Relaxed point defects in TaSbO4 (Pnna)

Each is one defect in a periodic cell, named by the atoms that it adds and removes. Nearby atoms may have rearranged, and its site needn't be the most stable one. Unless it was free, the lattice is the bulk crystal's, which may come from another functional.

O in place of one Ta atom (O65Sb16Ta15, charge -7), loosely relaxed in r2SCAN:
96
Lattice="11.1187 0 0 5.5593 0 -9.9398 0 11.8865 0" pbc="T T T"
O 15.611 2.25 -9.853
O 11.8 9.5 -9.865
O 10.166 2.382 -9.844
O 6.264 9.444 -9.815
O 6.019 4.741 -9.658
O 11.487 4.792 -9.582
O 7.836 7.012 -9.513
O 13.182 7.091 -9.463
Sb 15.779 0.399 -9.103
Sb 9.607 5.851 -8.967
Ta 11.729 2.981 -8.734
Sb 15.573 5.454 -8.723
Ta 7.642 8.864 -8.671
Ta 13.217 8.913 -8.681
Sb 9.697 0.02 -8.36
O 7.894 2.978 -8.008
O 11.593 1.096 -7.925
O 7.875 10.717 -7.876
O 6.023 1.097 -7.833
O 13.29 10.65 -7.828
O 13.118 3.546 -7.577
O 14.751 8.257 -7.571
O 4.628 3.836 -7.483
O 7.882 4.35 -7.527
O 9.176 8.241 -7.502
O 10.449 3.614 -7.383
O 6.473 8.187 -7.316
O 11.969 8.236 -7.291
O 10.586 10.686 -7.065
O 14.293 1.191 -6.972
O 5.245 10.62 -7.034
O 8.903 1.022 -6.869
Sb 12.673 0.068 -6.54
Sb 6.815 11.843 -6.501
Ta 8.891 3.039 -6.316
Ta 14.572 2.969 -6.276
Ta 4.863 8.912 -6.307
Ta 10.445 8.921 -6.24
Sb 6.914 5.996 -5.864
Sb 12.411 5.957 -5.922
O 3.126 4.839 -5.372
O 5.05 7.044 -5.368
O 8.777 4.864 -5.268
O 10.616 7.063 -5.32
O 7.365 2.565 -5.201
O 3.521 9.449 -5.106
O 4.7 2.415 -4.959
O 12.989 2.483 -5.042
O 9.081 9.485 -4.976
O 10.208 2.419 -4.886
O 6.278 9.424 -4.865
O 11.83 9.534 -4.93
O 13.387 7.086 -4.58
O 5.943 4.877 -4.499
O 11.509 4.854 -4.477
O 7.834 7.069 -4.443
Sb 4.059 5.966 -3.997
Sb 9.717 5.928 -3.898
Ta 11.704 2.923 -3.736
Ta 6.171 3.011 -3.695
Ta 7.661 8.945 -3.699
Ta 2.103 9.019 -3.744
Sb 4.199 11.8 -3.573
Sb 9.839 11.86 -3.424
O 2.482 10.796 -3.18
O 6.198 1.153 -2.974
O 7.897 10.765 -2.891
O 11.524 1.146 -2.78
O 7.587 3.585 -2.563
O 3.684 8.342 -2.634
O 9.218 8.261 -2.584
O 1.936 3.617 -2.509
O 4.782 3.621 -2.502
O 10.301 3.647 -2.432
O 12.042 8.398 -2.382
O 3.533 1.248 -2.346
O 6.477 8.288 -2.301
O 8.821 1.103 -2.065
O 10.599 10.687 -2.058
O 5.099 10.757 -2.085
Sb 7.047 0.117 -1.507
Ta 3.345 2.873 -1.291
Ta 4.879 8.948 -1.257
Ta 8.974 3.058 -1.207
Ta 10.429 8.82 -1.23
Sb 1.249 0.131 -1.049
Sb 1.308 5.907 -1.025
Sb 6.84 6.06 -0.938
O 1.93 1.916 -0.458
O 4.989 7.011 -0.514
O 10.688 7.03 -0.539
O 3.164 4.748 -0.426
O 7.33 2.327 -0.225
O 8.772 4.734 -0.24
O 9.041 9.429 -0.062
O 3.516 9.425 -0.015

O in place of one Ta atom (O65Sb16Ta15, charge +2, atomic moments summing to 0.9 μB), loosely relaxed in r2SCAN:
96
Lattice="11.1187 0 0 5.5593 0 -9.9398 0 11.8865 0" pbc="T T T"
O 6.173 2.849 -9.937
O 9.135 9.442 -9.891
O 14.672 9.453 -9.879
O 11.9 9.366 -9.759
O 11.505 4.713 -9.666
O 6.317 9.313 -9.719
O 7.98 7.051 -9.557
O 13.371 6.891 -9.353
O 5.868 5.312 -9.033
Sb 9.671 5.852 -8.949
Sb 15.18 6.002 -8.876
Ta 11.688 2.903 -8.817
Ta 7.782 8.854 -8.619
Ta 13.25 8.904 -8.603
Sb 15.509 0.053 -8.385
Sb 9.739 11.867 -8.43
O 11.543 1.066 -7.96
O 7.969 10.664 -7.768
O 13.51 10.659 -7.77
O 5.992 0.994 -7.712
O 10.061 3.589 -7.723
O 15.034 7.701 -7.725
O 15.058 4.536 -7.555
O 9.383 8.256 -7.507
O 12.745 3.477 -7.368
O 5.116 10.408 -7.231
O 8.752 1.216 -7.11
O 14.361 1.23 -7.138
O 7.577 4.669 -7.119
O 6.772 7.738 -7.148
O 12.179 8.259 -7.145
O 10.725 10.763 -7.019
Sb 12.577 0.043 -6.526
Sb 7.135 0.11 -6.427
Ta 14.398 3.157 -6.344
Ta 4.971 8.785 -6.26
Ta 8.959 3.209 -6.244
Ta 10.506 8.959 -6.165
Sb 7.022 6.049 -5.902
Sb 12.45 6.04 -5.874
O 5.171 6.846 -5.489
O 7.436 2.392 -5.235
O 4.725 2.504 -5.157
O 10.725 7.121 -5.249
O 3.565 9.241 -5.171
O 13.071 2.424 -5.066
O 10.268 2.566 -5.071
O 3.119 4.748 -5.14
O 8.897 4.882 -5.143
O 6.318 9.337 -4.973
O 9.15 9.555 -4.964
O 11.928 9.612 -4.87
O 6.098 4.828 -4.565
O 13.453 7.04 -4.454
O 7.935 7.098 -4.526
O 11.579 4.884 -4.424
Ta 6.145 2.938 -3.954
Sb 4.201 5.905 -3.962
Ta 11.791 2.996 -3.774
Sb 9.832 5.987 -3.807
Ta 2.087 8.876 -3.697
Ta 7.71 8.954 -3.699
Sb 4.213 11.822 -3.454
Sb 9.753 11.881 -3.453
O 11.595 1.121 -2.969
O 6.051 1.172 -2.957
O 2.441 10.753 -2.989
O 7.884 10.811 -2.93
O 4.752 3.615 -2.592
O 7.523 3.563 -2.581
O 3.71 8.381 -2.576
O 9.231 8.376 -2.56
O 1.956 3.509 -2.47
O 10.309 3.554 -2.511
O 12.032 8.334 -2.328
O 6.498 8.356 -2.33
O 3.231 1.125 -2.144
O 10.668 10.771 -2.051
O 8.816 1.142 -2.049
O 5.142 10.771 -2.001
Sb 1.461 0.004 -1.578
Sb 6.998 0.086 -1.515
Ta 3.495 3.036 -1.358
Ta 8.863 3.096 -1.391
Ta 4.91 8.893 -1.243
Ta 10.435 8.945 -1.189
Sb 6.873 5.989 -0.97
Sb 1.158 5.953 -0.743
O 5.101 6.999 -0.483
O 10.451 7.083 -0.488
O 8.855 4.762 -0.362
O 3.156 4.668 -0.337
O 1.751 2.12 -0.167
O 10.624 2.094 -0.223
O 4.654 2.21 -0.063
O 7.549 2.358 -0.042

O in place of one Ta atom (O65Sb16Ta15, charge +4, atomic moments summing to 2.5 μB), loosely relaxed in r2SCAN:
96
Lattice="11.1187 0 0 5.5593 0 -9.9398 0 11.8865 0" pbc="T T T"
O 15.181 1.369 -9.895
O 7.294 2.284 -9.911
O 10.06 2.27 -9.906
O 9.293 9.419 -9.759
O 6.477 9.292 -9.738
O 15.006 10.101 -9.717
O 11.461 4.792 -9.619
O 8.028 6.988 -9.521
O 13.481 6.933 -9.424
O 5.856 5.139 -9.265
Sb 9.709 5.835 -9.075
O 6.72 2.835 -8.978
Sb 15.239 5.946 -8.905
Ta 11.634 2.948 -8.751
Ta 13.394 8.908 -8.677
Ta 7.866 8.815 -8.574
Sb 15.257 11.822 -8.527
Sb 9.723 0.02 -8.402
O 5.95 0.592 -8.268
O 13.481 10.886 -7.981
O 11.438 1.164 -7.839
O 15.092 7.751 -7.801
O 10.007 3.82 -7.746
O 7.993 10.569 -7.653
O 15.174 4.595 -7.483
O 9.473 8.087 -7.483
O 12.836 3.488 -7.437
O 12.267 8.491 -7.305
O 14.388 1.196 -7.171
O 8.606 1.264 -7.193
O 4.932 10.412 -7.233
O 7.501 4.674 -7.109
O 6.794 7.717 -7.145
O 10.703 10.792 -6.997
Sb 6.918 0.072 -6.643
Sb 12.595 0.122 -6.509
Ta 8.91 3.236 -6.256
Ta 14.497 3.172 -6.284
Ta 5.005 8.784 -6.257
Ta 10.53 8.986 -6.159
Sb 7.033 6.053 -5.881
Sb 12.511 5.971 -5.796
O 5.18 6.858 -5.479
O 10.792 7.137 -5.252
O 7.447 2.452 -5.22
O 4.782 2.575 -5.168
O 8.878 4.929 -5.167
O 13.071 2.454 -5.08
O 10.244 2.625 -5.1
O 3.117 4.766 -5.094
O 3.626 9.199 -5.093
O 6.397 9.419 -5.086
O 9.226 9.498 -4.902
O 11.992 9.582 -4.933
O 6.128 4.875 -4.482
O 7.979 7.131 -4.535
O 11.555 4.87 -4.378
O 13.44 7.03 -4.381
Sb 4.266 5.907 -3.917
Ta 6.308 2.99 -3.824
Ta 11.771 2.964 -3.754
Sb 9.836 6.031 -3.842
Ta 2.13 8.88 -3.715
Ta 7.663 8.943 -3.693
Sb 9.673 11.826 -3.614
Sb 4.215 11.86 -3.475
O 11.58 1.07 -3.136
O 5.959 1.178 -2.959
O 2.409 10.759 -2.977
O 7.813 10.813 -3.05
O 4.807 3.665 -2.571
O 7.616 3.478 -2.52
O 6.334 8.289 -2.529
O 1.929 3.478 -2.434
O 3.6 8.379 -2.433
O 11.923 8.422 -2.376
O 8.663 1.132 -2.329
O 10.377 3.338 -2.278
O 9.057 8.514 -2.287
O 3.219 1.163 -2.17
O 10.669 10.798 -2.156
O 5.119 10.763 -2.019
Sb 1.358 0.001 -1.685
Sb 6.973 0.063 -1.576
Ta 3.542 3.01 -1.422
Ta 8.952 2.786 -1.184
Ta 4.933 8.89 -1.236
Ta 10.519 9.003 -1.187
Sb 7.021 5.87 -0.966
Sb 1.225 5.955 -0.829
O 3.123 4.708 -0.415
O 5.155 7.01 -0.448
O 10.491 7.169 -0.413
O 8.755 4.677 -0.285
O 7.21 2.388 -0.19
O 6.626 9.309 -0.062

O in place of one Ta atom (O65Sb16Ta15, charge -2, atomic moments summing to 0.9 μB), loosely relaxed in r2SCAN:
96
Lattice="11.1187 0 0 5.5593 0 -9.9398 0 11.8865 0" pbc="T T T"
O 6.137 2.763 -9.922
O 13.194 2.389 -9.846
O 14.809 9.542 -9.766
O 9.29 9.557 -9.782
O 8.004 7.153 -9.577
O 11.602 4.826 -9.534
O 13.343 7.149 -9.495
O 6.218 5.082 -9.296
Sb 9.774 5.869 -8.977
Ta 11.761 2.931 -8.719
Sb 15.537 5.544 -8.69
Ta 7.639 8.908 -8.707
Ta 13.208 8.928 -8.699
Sb 9.627 11.84 -8.461
Sb 15.379 0.074 -8.388
O 11.498 1.129 -7.902
O 7.853 10.779 -7.888
O 13.329 10.778 -7.863
O 5.909 1.05 -7.802
O 4.42 3.749 -7.706
O 10.188 3.641 -7.619
O 6.253 8.373 -7.565
O 11.801 8.361 -7.512
O 12.877 3.551 -7.283
O 9.033 8.357 -7.34
O 14.556 8.375 -7.322
O 8.723 1.186 -7.123
O 14.294 1.15 -7.043
O 7.479 3.869 -6.957
O 5.04 10.734 -6.965
O 10.568 10.8 -7.004
Sb 6.835 11.864 -6.482
Sb 12.413 11.852 -6.501
Ta 8.997 2.948 -6.311
Ta 14.556 2.968 -6.325
Ta 4.852 8.853 -6.183
Ta 10.426 8.903 -6.194
Sb 7.237 5.664 -6.048
Sb 12.577 5.912 -5.919
O 3.275 4.832 -5.401
O 5.059 7.082 -5.401
O 10.727 7.103 -5.343
O 8.956 4.839 -5.241
O 4.869 2.413 -5.127
O 6.48 9.458 -5.071
O 12.05 9.569 -5.117
O 10.406 2.437 -5.045
O 13.219 2.412 -4.89
O 7.688 2.28 -4.848
O 9.276 9.546 -4.779
O 3.722 9.578 -4.79
O 6.098 4.79 -4.591
O 11.675 4.841 -4.494
O 13.487 7.076 -4.537
O 8.033 7.043 -4.423
Sb 4.289 5.923 -4.032
Ta 6.242 2.875 -3.856
Sb 9.834 6.02 -3.885
Ta 11.796 2.923 -3.775
Ta 13.216 8.893 -3.766
Ta 7.675 8.835 -3.746
Sb 4.041 11.835 -3.476
Sb 9.618 11.852 -3.455
O 11.562 1.105 -2.963
O 5.991 1.142 -2.922
O 2.299 10.783 -2.938
O 7.847 10.767 -2.878
O 4.707 3.576 -2.621
O 10.258 3.553 -2.551
O 6.343 8.277 -2.477
O 11.878 8.389 -2.547
O 7.461 3.6 -2.414
O 3.532 8.355 -2.419
O 9.09 8.352 -2.375
O 1.883 3.535 -2.338
O 5.067 10.757 -2.109
O 10.618 10.789 -2.072
O 3.236 1.134 -2.047
O 8.754 1.123 -2.014
Sb 1.268 11.817 -1.516
Sb 6.87 11.854 -1.505
Ta 3.48 3.014 -1.366
Ta 8.896 3.048 -1.363
Ta 4.877 8.927 -1.227
Ta 10.427 8.877 -1.165
Sb 1.333 6.03 -0.912
Sb 6.964 6.075 -0.935
O 5.14 7.04 -0.457
O 10.746 7.136 -0.451
O 3.284 4.769 -0.403
O 10.656 1.928 -0.344
O 9 4.705 -0.319
O 0.938 9.599 -0.138
O 6.455 9.597 -0.134
O 1.772 2.159 -0.014
O 4.719 2.371 -0.017

O in place of one Ta atom (O65Sb16Ta15, charge -4, atomic moments summing to 0.8 μB), loosely relaxed in r2SCAN:
96
Lattice="11.1187 0 0 5.5593 0 -9.9398 0 11.8865 0" pbc="T T T"
O 10.11 2.314 -9.806
O 11.723 9.452 -9.794
O 15.534 2.114 -9.747
O 6.193 9.443 -9.741
O 5.99 4.787 -9.65
O 11.467 4.774 -9.579
O 7.809 7.037 -9.501
O 13.172 7.055 -9.42
Sb 9.592 5.961 -9.003
Ta 11.739 2.975 -8.768
Sb 15.52 5.465 -8.745
Ta 7.62 8.917 -8.657
Ta 13.196 8.881 -8.673
Sb 15.622 0.41 -8.649
Sb 9.771 0.021 -8.364
O 7.762 3.045 -8.027
O 11.61 1.084 -7.928
O 13.362 10.698 -7.932
O 6.134 1.099 -7.813
O 7.924 10.706 -7.82
O 13.109 3.527 -7.609
O 7.877 4.3 -7.602
O 9.265 8.278 -7.587
O 14.795 8.333 -7.576
O 4.635 3.855 -7.475
O 10.378 3.523 -7.416
O 14.421 1.18 -7.162
O 6.516 8.218 -7.226
O 12.038 8.25 -7.207
O 5.225 10.722 -6.952
O 10.695 10.737 -7.011
O 8.912 1.028 -6.889
Sb 12.681 0.013 -6.579
Sb 6.964 11.878 -6.436
Ta 14.577 3.032 -6.271
Ta 4.866 8.985 -6.273
Ta 8.959 3.022 -6.212
Ta 10.426 8.94 -6.225
Sb 12.354 6.007 -5.949
Sb 6.782 6.038 -5.838
O 3.11 4.841 -5.397
O 7.309 2.526 -5.275
O 8.769 4.841 -5.298
O 5.013 7.058 -5.328
O 10.586 7.071 -5.327
O 12.937 2.411 -5.185
O 3.504 9.507 -5.067
O 4.645 2.401 -4.952
O 9.043 9.484 -5.031
O 11.81 9.533 -4.861
O 10.153 2.434 -4.846
O 6.26 9.441 -4.818
O 13.352 7.09 -4.572
O 11.487 4.846 -4.507
O 7.813 7.057 -4.467
O 5.915 4.867 -4.437
Sb 3.977 5.979 -3.962
Sb 9.643 5.954 -3.92
Ta 11.796 2.986 -3.78
Ta 6.2 3.011 -3.711
Ta 7.65 8.947 -3.667
Ta 2.094 8.998 -3.711
Sb 4.271 11.788 -3.577
Sb 9.853 11.833 -3.446
O 6.135 1.101 -2.995
O 2.467 10.801 -3.048
O 11.65 1.112 -2.94
O 7.929 10.761 -2.91
O 2.075 3.609 -2.673
O 3.719 8.284 -2.672
O 9.282 8.268 -2.657
O 7.641 3.503 -2.6
O 4.802 3.472 -2.454
O 10.409 3.496 -2.353
O 6.514 8.293 -2.26
O 12.093 8.406 -2.304
O 3.388 1.082 -2.236
O 8.831 1.086 -2.098
O 5.123 10.722 -2.1
O 10.617 10.719 -2.036
Sb 7.064 0.106 -1.523
Sb 1.648 0.245 -1.459
Ta 4.859 8.941 -1.254
Ta 3.357 2.992 -1.207
Ta 9.034 2.967 -1.184
Ta 10.4 8.904 -1.23
Sb 1.197 6.02 -1.017
Sb 6.88 6.007 -0.918
O 1.846 2.039 -0.575
O 4.982 6.999 -0.523
O 10.634 7.064 -0.54
O 3.174 4.759 -0.416
O 7.282 2.292 -0.268
O 8.753 4.682 -0.264
O 3.433 9.442 -0.094
O 8.956 9.408 -0.124

O in place of one Ta atom (O65Sb16Ta15, charge -6, atomic moments summing to 0.6 μB), loosely relaxed in r2SCAN:
96
Lattice="11.1187 0 0 5.5593 0 -9.9398 0 11.8865 0" pbc="T T T"
O 15.537 2.168 -9.774
O 10.13 2.359 -9.807
O 6.25 9.45 -9.809
O 11.766 9.469 -9.843
O 5.999 4.762 -9.664
O 11.482 4.779 -9.596
O 7.826 7.016 -9.494
O 13.187 7.066 -9.448
Sb 9.595 5.874 -8.964
Sb 15.71 0.396 -8.851
Ta 11.731 2.987 -8.754
Sb 15.553 5.491 -8.758
Ta 7.634 8.888 -8.663
Ta 13.204 8.892 -8.684
Sb 9.743 0.025 -8.36
O 7.893 3.005 -8.009
O 11.601 1.101 -7.921
O 7.898 10.717 -7.856
O 13.328 10.687 -7.924
O 6.085 1.103 -7.809
O 13.136 3.541 -7.614
O 14.757 8.305 -7.556
O 4.653 3.877 -7.479
O 7.895 4.379 -7.536
O 9.209 8.275 -7.528
O 10.46 3.615 -7.38
O 6.47 8.23 -7.298
O 11.997 8.255 -7.26
O 14.398 1.193 -7.151
O 5.228 10.687 -6.994
O 10.647 10.722 -7.031
O 8.893 1.027 -6.891
Sb 12.728 0.067 -6.593
Sb 6.909 11.863 -6.458
Ta 14.596 3.006 -6.308
Ta 8.902 3.066 -6.324
Ta 4.862 8.957 -6.28
Ta 10.443 8.943 -6.228
Sb 6.884 5.987 -5.855
Sb 12.391 5.967 -5.937
O 3.116 4.839 -5.398
O 8.757 4.867 -5.267
O 5.028 7.063 -5.348
O 10.606 7.073 -5.321
O 7.367 2.529 -5.21
O 12.988 2.426 -5.129
O 3.516 9.505 -5.067
O 4.692 2.405 -4.982
O 9.075 9.495 -4.987
O 10.202 2.425 -4.898
O 6.282 9.43 -4.852
O 11.831 9.541 -4.899
O 13.376 7.088 -4.587
O 11.503 4.847 -4.495
O 5.939 4.861 -4.482
O 7.84 7.06 -4.442
Sb 4.017 5.984 -3.996
Sb 9.687 5.957 -3.904
Ta 11.735 2.933 -3.793
Ta 6.185 2.999 -3.712
Ta 7.657 8.937 -3.681
Ta 2.098 9.015 -3.715
Sb 4.16 11.803 -3.515
Sb 9.823 11.839 -3.443
O 6.149 1.114 -2.99
O 2.443 10.769 -3.036
O 7.916 10.757 -2.896
O 11.576 1.118 -2.847
O 3.704 8.287 -2.66
O 7.599 3.542 -2.567
O 1.99 3.601 -2.594
O 9.251 8.251 -2.616
O 4.778 3.521 -2.486
O 10.351 3.542 -2.391
O 12.055 8.363 -2.358
O 6.497 8.284 -2.287
O 3.436 1.155 -2.214
O 8.816 1.087 -2.083
O 5.117 10.726 -2.095
O 10.609 10.688 -2.065
Sb 7.034 0.105 -1.522
Ta 3.332 2.917 -1.254
Ta 4.862 8.926 -1.256
Sb 1.317 0.233 -1.155
Ta 8.992 3.004 -1.198
Ta 10.426 8.849 -1.232
Sb 1.274 5.952 -1.022
Sb 6.852 6.036 -0.938
O 1.842 2.007 -0.482
O 4.99 7.003 -0.519
O 10.667 7.035 -0.529
O 3.164 4.757 -0.425
O 7.293 2.297 -0.251
O 8.769 4.713 -0.262
O 3.478 9.435 -0.06
O 9.014 9.41 -0.088

O in place of one Sb atom (O65Sb15Ta16, charge +1), loosely relaxed in r2SCAN:
96
Lattice="11.1187 0 0 5.5593 0 -9.9398 0 11.8865 0" pbc="T T T"
O 15.796 2.224 -9.883
O 10.255 2.34 -9.84
O 9.222 9.508 -9.812
O 14.862 10.046 -9.662
O 6.013 4.776 -9.577
O 13.483 7.127 -9.588
O 11.584 4.851 -9.541
O 7.855 7.088 -9.497
Sb 15.198 6.045 -8.96
Sb 9.828 5.849 -8.929
Ta 6.231 3.023 -8.823
Ta 11.817 3.008 -8.658
Ta 7.651 8.867 -8.739
Ta 13.178 8.901 -8.66
Sb 9.865 0.107 -8.472
O 6.005 0.611 -8.421
Sb 15.143 11.586 -8.336
O 7.794 11.033 -8.183
O 11.646 1.174 -7.828
O 13.334 10.795 -7.844
O 4.804 3.332 -7.47
O 7.496 3.492 -7.5
O 10.306 3.742 -7.519
O 14.705 8.228 -7.537
O 11.885 8.38 -7.465
O 6.87 11.863 -7.511
O 13.123 3.603 -7.431
O 6.376 8.332 -7.427
O 9.068 8.527 -7.368
O 14.334 1.06 -7.085
O 9.055 1.247 -7.137
O 4.819 10.626 -6.937
O 10.662 10.842 -6.939
Sb 12.468 0.06 -6.364
Ta 9.023 2.91 -6.276
Ta 3.473 2.938 -6.186
Ta 4.91 8.87 -6.208
Ta 10.41 8.997 -6.127
Sb 6.986 5.925 -5.929
Sb 12.524 5.958 -5.924
O 3.255 4.78 -5.392
O 8.786 4.854 -5.414
O 5.099 6.994 -5.406
O 10.685 7.09 -5.428
O 13.044 2.311 -5.053
O 7.539 2.407 -5.014
O 6.369 9.462 -4.967
O 11.996 9.543 -5.012
O 10.303 2.425 -4.946
O 3.629 9.389 -4.861
O 4.681 2.347 -4.845
O 9.255 9.481 -4.719
O 6.018 4.792 -4.552
O 11.572 4.827 -4.57
O 13.425 7.028 -4.485
O 7.899 7.082 -4.518
Sb 4.2 5.891 -3.989
Sb 9.754 5.927 -4.038
Ta 6.279 2.941 -3.747
Ta 11.803 2.963 -3.727
Ta 2.136 8.925 -3.727
Ta 7.61 8.911 -3.686
Sb 4.23 0 -3.492
Sb 9.66 0.009 -3.475
O 6.007 1.111 -2.895
O 11.577 1.135 -2.937
O 2.338 10.763 -2.931
O 7.848 10.784 -2.899
O 1.997 3.599 -2.485
O 4.787 3.602 -2.46
O 7.534 3.583 -2.456
O 10.327 3.569 -2.477
O 6.311 8.238 -2.461
O 11.832 8.352 -2.455
O 3.508 8.295 -2.387
O 8.998 8.4 -2.213
O 3.268 1.134 -2.114
O 8.755 1.136 -2.064
O 5.112 10.749 -2.051
O 10.635 10.797 -2.085
Sb 1.426 0.045 -1.543
Sb 6.931 11.88 -1.485
Ta 3.495 2.961 -1.259
Ta 10.496 8.988 -1.261
Ta 9.004 2.981 -1.234
Ta 4.871 8.9 -1.219
Sb 6.943 5.967 -1.055
Sb 1.419 5.959 -0.966
O 3.219 4.82 -0.381
O 8.781 4.854 -0.435
O 5.147 7.057 -0.399
O 10.676 7.144 -0.325
O 1.918 2.301 -0.119
O 7.468 2.416 -0.054
O 6.49 9.514 -0.113
O 0.841 9.587 -0.023

O in place of one Sb atom (O65Sb15Ta16, charge -1), loosely relaxed in r2SCAN:
96
Lattice="11.1187 0 0 5.5593 0 -9.9398 0 11.8865 0" pbc="T T T"
O 15.818 2.341 -9.857
O 9.147 9.541 -9.898
O 11.925 9.484 -9.932
O 14.706 9.526 -9.858
O 10.258 2.368 -9.825
O 6.046 4.778 -9.504
O 11.561 4.839 -9.535
O 7.841 7.11 -9.513
O 13.413 7.054 -9.531
Sb 9.799 5.893 -8.957
Sb 15.149 6.053 -8.909
Ta 6.282 2.989 -8.762
Ta 7.615 8.917 -8.749
Ta 11.827 2.987 -8.646
Ta 13.187 8.924 -8.642
Sb 9.842 0.067 -8.468
Sb 15.192 11.828 -8.475
O 6.095 0.802 -8.211
O 7.828 11.057 -8.15
O 11.71 1.152 -7.861
O 13.336 10.723 -7.827
O 7.582 3.5 -7.497
O 13.188 3.578 -7.477
O 14.705 8.104 -7.534
O 9.102 8.497 -7.453
O 6.951 0.01 -7.352
O 4.864 3.345 -7.393
O 10.389 3.72 -7.445
O 6.399 8.341 -7.411
O 11.92 8.279 -7.374
O 4.787 10.595 -7.162
O 9.155 1.253 -7.1
O 14.371 1.063 -6.964
O 10.672 10.803 -6.992
Sb 12.526 0.021 -6.401
Ta 4.847 8.956 -6.271
Ta 3.484 2.924 -6.169
Ta 9.057 2.915 -6.246
Ta 10.419 8.976 -6.191
Sb 6.927 5.953 -5.964
Sb 12.469 5.969 -5.93
O 3.235 4.794 -5.399
O 8.772 4.862 -5.438
O 5.095 7.019 -5.432
O 10.648 7.085 -5.39
O 7.528 2.421 -5.022
O 13.021 2.353 -5.037
O 6.304 9.465 -4.969
O 11.927 9.553 -4.964
O 10.272 2.418 -4.859
O 3.561 9.439 -4.949
O 4.665 2.342 -4.788
O 9.182 9.52 -4.849
O 6.002 4.802 -4.569
O 7.857 7.087 -4.567
O 11.554 4.839 -4.534
O 13.415 7.049 -4.528
Sb 4.166 5.939 -4.026
Sb 9.681 5.938 -4.027
Ta 6.284 2.974 -3.745
Ta 11.803 2.992 -3.706
Ta 2.087 8.926 -3.707
Ta 7.613 8.94 -3.746
Sb 4.241 0.022 -3.474
Sb 9.716 0.014 -3.471
O 6.034 1.127 -2.879
O 11.582 1.134 -2.893
O 2.345 10.768 -2.911
O 7.883 10.78 -2.901
O 2.015 3.601 -2.481
O 7.548 3.608 -2.471
O 3.591 8.307 -2.497
O 9.121 8.281 -2.474
O 4.803 3.615 -2.441
O 10.342 3.594 -2.443
O 6.395 8.307 -2.408
O 11.93 8.304 -2.408
O 3.277 1.132 -2.088
O 8.785 1.142 -2.065
O 10.635 10.769 -2.069
O 5.133 10.767 -2.047
Sb 1.431 0.027 -1.51
Sb 6.98 0.02 -1.489
Ta 10.393 8.936 -1.255
Ta 3.5 2.984 -1.24
Ta 9.019 3 -1.208
Ta 4.871 8.919 -1.237
Sb 6.94 5.938 -1.022
Sb 1.349 5.959 -0.941
O 3.22 4.822 -0.377
O 8.757 4.846 -0.424
O 5.101 7.055 -0.435
O 10.643 7.079 -0.35
O 1.928 2.313 -0.128
O 7.458 2.393 -0.087
O 0.777 9.568 -0.028

O in place of one Sb atom (O65Sb15Ta16, charge -3), loosely relaxed in r2SCAN:
96
Lattice="11.1187 0 0 5.5593 0 -9.9398 0 11.8865 0" pbc="T T T"
O 10.301 2.389 -9.898
O 11.925 9.491 -9.91
O 6.36 9.569 -9.924
O 11.57 4.816 -9.53
O 6.005 4.855 -9.51
O 7.919 7.049 -9.513
O 13.451 7.051 -9.523
Sb 9.705 5.958 -8.929
Sb 15.277 5.969 -8.928
Ta 6.269 2.927 -8.669
Ta 11.821 2.938 -8.672
Ta 7.694 9.009 -8.667
Ta 13.281 8.958 -8.664
Sb 15.536 0.068 -8.458
Sb 9.693 11.807 -8.38
O 8.062 10.693 -7.956
O 5.963 1.212 -7.949
O 11.717 1.16 -7.857
O 13.488 10.734 -7.859
O 14.835 8.211 -7.614
O 9.294 8.26 -7.58
O 4.749 3.659 -7.535
O 13.126 3.692 -7.501
O 7.563 3.582 -7.432
O 10.367 3.6 -7.446
O 6.508 8.252 -7.356
O 12.069 8.295 -7.332
O 14.381 1.219 -7.202
O 5.048 10.65 -7.15
O 8.992 1.176 -7.069
O 10.7 10.73 -7.015
Sb 12.754 0.097 -6.456
Ta 9.035 2.868 -6.261
Ta 14.602 3.027 -6.278
Ta 10.478 8.943 -6.255
Ta 4.944 8.984 -6.31
Sb 6.964 5.957 -5.996
Sb 12.488 5.957 -5.994
O 5.127 7.009 -5.461
O 8.807 4.82 -5.419
O 3.22 4.851 -5.432
O 10.684 7.047 -5.414
O 13.031 2.385 -5.131
O 3.831 0.085 -5.024
O 7.554 2.389 -4.959
O 4.743 2.565 -4.968
O 3.563 9.318 -5.034
O 9.156 9.475 -4.994
O 10.282 2.291 -4.892
O 6.313 9.441 -4.899
O 11.915 9.489 -4.886
O 11.567 4.793 -4.613
O 7.901 7.064 -4.581
O 6.066 4.846 -4.549
O 13.396 7.007 -4.515
Sb 9.72 5.918 -4.042
Sb 4.188 5.968 -4.044
Ta 6.257 3.013 -3.78
Ta 11.812 2.982 -3.781
Ta 7.687 8.912 -3.76
Ta 2.153 8.864 -3.745
Sb 9.796 0.032 -3.557
Sb 4.179 11.866 -3.244
O 5.936 1.066 -2.97
O 11.613 1.102 -2.934
O 7.959 10.766 -2.941
O 2.455 10.738 -2.839
O 10.292 3.585 -2.58
O 3.757 8.244 -2.623
O 9.293 8.298 -2.599
O 1.988 3.538 -2.518
O 4.747 3.565 -2.505
O 7.484 3.621 -2.444
O 6.549 8.267 -2.36
O 12.091 8.297 -2.333
O 8.797 1.143 -2.166
O 5.218 10.693 -2.116
O 10.729 10.772 -2.116
O 3.232 1.121 -2.013
Sb 7.049 0.019 -1.568
Sb 1.367 11.866 -1.495
Ta 9.023 3.012 -1.267
Ta 10.473 8.918 -1.267
Ta 3.478 3.033 -1.208
Ta 4.942 8.821 -1.241
Sb 6.972 5.906 -0.968
Sb 1.357 5.988 -0.942
O 3.242 4.825 -0.41
O 8.812 4.843 -0.447
O 5.107 7.034 -0.406
O 10.68 7.096 -0.388
O 1.946 2.379 -0.085
O 7.519 2.368 -0.09
O 3.58 9.43 -0.112
O 9.139 9.506 -0.063
O 10.31 2.432 -0.044
